Relaxed crystal structures

Ni8Si16H (Imm2), no spin, relaxed in r2SCAN:
{"group": "Imm2", "cell": {"a": 7.629, "b": 11.05, "c": 7.572}, "sites": [["Ni", "2a", 0, 0, 0], ["Ni", "2a", 0, 0, 0.4923], ["Ni", "2b", 0, 0.5, 0.4943], ["Ni", "2b", 0, 0.5, 0.9881], ["Ni", "8e", 0.2468, 0.245, 0.7394], ["Si", "4d", 0, 0.1215, 0.7443], ["Si", "4d", 0, 0.1485, 0.2493], ["Si", "4d", 0, 0.3724, 0.7411], ["Si", "4d", 0, 0.3806, 0.241], ["Si", "8e", 0.2493, 0.3751, 0.4931], ["Si", "8e", 0.2499, 0.1238, 0.4875], ["H", "2a", 0, 0, 0.2119]]}

Ni2GaSi3 (Pn-3m), relaxed in r2SCAN:
{"group": "Pn-3m", "origin": 1, "cell": {"a": 5.425}, "sites": [["Ni", "4b", 0.25, 0.25, 0.25], ["Ga", "2a", 0, 0, 0], ["Si", "6d", 0, 0.5, 0.5]]}

Ni16GaSi31 (I-43m), relaxed in r2SCAN:
{"group": "I-43m", "cell": {"a": 10.769}, "sites": [["Ga", "2a", 0, 0, 0], ["Si", "6b", 0, 0.5, 0.5], ["Si", "12e", 0.2498, 0, 0], ["Si", "12d", 0.25, 0.5, 0], ["Si", "24g", 0.2503, 0.2503, 0.0001], ["Si", "8c", 0.2518, 0.2518, 0.2518], ["Ni", "8c", 0.1289, 0.1289, 0.1289], ["Ni", "24g", 0.3754, 0.3754, 0.1247]]}

Ni16GaSi31H (R3m), no spin, relaxed in r2SCAN:
{"group": "R3m", "cell": {"a": 15.292, "c": 9.277}, "sites": [["Ni", "3a", 0, 0, 0], ["Ni", "9b", 0.0859, 0.9141, 0.6514], ["Ni", "9b", 0.1666, 0.8334, 0.3193], ["Ni", "9b", 0.2468, 0.7532, 0.9847], ["Ni", "18c", 0.0004, 0.25, 0.9847], ["Ga", "3a", 0, 0, 0.7367], ["Si", "3a", 0, 0, 0.2711], ["Si", "9b", 0.083, 0.917, 0.4026], ["Si", "9b", 0.0827, 0.9173, 0.9052], ["Si", "9b", 0.1654, 0.8346, 0.0694], ["Si", "9b", 0.1679, 0.8321, 0.5696], ["Si", "9b", 0.2504, 0.7496, 0.2364], ["Si", "9b", 0.2499, 0.7501, 0.7364], ["Si", "18c", 0.0003, 0.251, 0.2355], ["Si", "18c", 0.0001, 0.2506, 0.7344], ["H", "3a", 0, 0, 0.4565]]}

Ni16Be16H (I4/mmm), no spin, relaxed in r2SCAN:
{"group": "I4/mmm", "cell": {"a": 7.221, "c": 10.795}, "sites": [["Ni", "4e", 0, 0, 0.1409], ["Ni", "4e", 0, 0, 0.3766], ["Ni", "8g", 0, 0.5, 0.1237], ["Ni", "16m", 0.2497, 0.2497, 0.1253], ["Be", "8i", 0.2494, 0, 0], ["Be", "8j", 0.2505, 0.5, 0], ["Be", "16n", 0, 0.2549, 0.2518], ["H", "2a", 0, 0, 0]]}

Ni2BeSi2 (P-3m1), relaxed in r2SCAN:
{"group": "P-3m1", "cell": {"a": 3.769, "c": 4.555}, "sites": [["Be", "1a", 0, 0, 0], ["Si", "2d", "1/3", "2/3", 0.6531], ["Ni", "2d", "1/3", "2/3", 0.1561]]}

Ni2GeSi3 (P-4m2), relaxed in r2SCAN:
{"group": "P-4m2", "cell": {"a": 3.862, "c": 5.465}, "sites": [["Ni", "2g", 0, 0.5, 0.2597], ["Ge", "1a", 0, 0, 0], ["Si", "1b", 0.5, 0.5, 0], ["Si", "1c", 0.5, 0.5, 0.5], ["Si", "1d", 0, 0, 0.5]]}

Ni16Si31B (I-43m), relaxed in r2SCAN:
{"group": "I-43m", "cell": {"a": 10.713}, "sites": [["B", "2a", 0, 0, 0], ["Si", "6b", 0, 0.5, 0.5], ["Si", "12e", 0.2452, 0, 0], ["Si", "12d", 0.25, 0.5, 0], ["Si", "24g", 0.249, 0.249, 0], ["Si", "8c", 0.2486, 0.2486, 0.2486], ["Ni", "8c", 0.122, 0.122, 0.122], ["Ni", "24g", 0.3748, 0.3748, 0.1253]]}

Ni16GaSi31H (Cm), no spin, relaxed in r2SCAN:
{"group": "Cm", "cell": {"a": 10.909, "b": 15.251, "c": 9.356, "beta": 125.64}, "sites": [["Ni", "2a", 0, 0, 0], ["Ni", "2a", 0.2408, 0, 0.491], ["Ni", "2a", 0.4911, 0, 0.9917], ["Ni", "2a", 0.7401, 0, 0.4805], ["Ni", "4b", 0.1139, 0.1261, 0.7428], ["Ni", "4b", 0.1168, 0.3704, 0.7429], ["Ni", "4b", 0.2408, 0.2496, 0.4907], ["Ni", "4b", 0.3674, 0.1254, 0.2436], ["Ni", "4b", 0.3684, 0.3746, 0.2428], ["Ni", "4b", 0.4919, 0.2497, 0.9931], ["Ga", "2a", 0.7474, 0, 0.7414], ["Si", "2a", 0.2154, 0, 0.7323], ["Si", "2a", 0.2448, 0, 0.245], ["Si", "2a", 0.4901, 0, 0.2404], ["Si", "2a", 0.5082, 0, 0.7307], ["Si", "2a", 0.7423, 0, 0.2371], ["Si", "2a", 0.9867, 0, 0.7411], ["Si", "2a", 0.9923, 0, 0.2422], ["Si", "4b", 0.1172, 0.1253, 0.4926], ["Si", "4b", 0.1173, 0.1257, 0.9947], ["Si", "4b", 0.1175, 0.3745, 0.4911], ["Si", "4b", 0.1185, 0.3741, 0.9934], ["Si", "4b", 0.2421, 0.249, 0.7419], ["Si", "4b", 0.242, 0.2502, 0.2419], ["Si", "4b", 0.3652, 0.3742, 0.4902], ["Si", "4b", 0.3664, 0.1256, 0.4924], ["Si", "4b", 0.3659, 0.1257, 0.993], ["Si", "4b", 0.3689, 0.3748, 0.9935], ["Si", "4b", 0.4895, 0.2506, 0.7419], ["Si", "4b", 0.4917, 0.2499, 0.2421], ["H", "2a", 0.3896, 0, 0.7845]]}
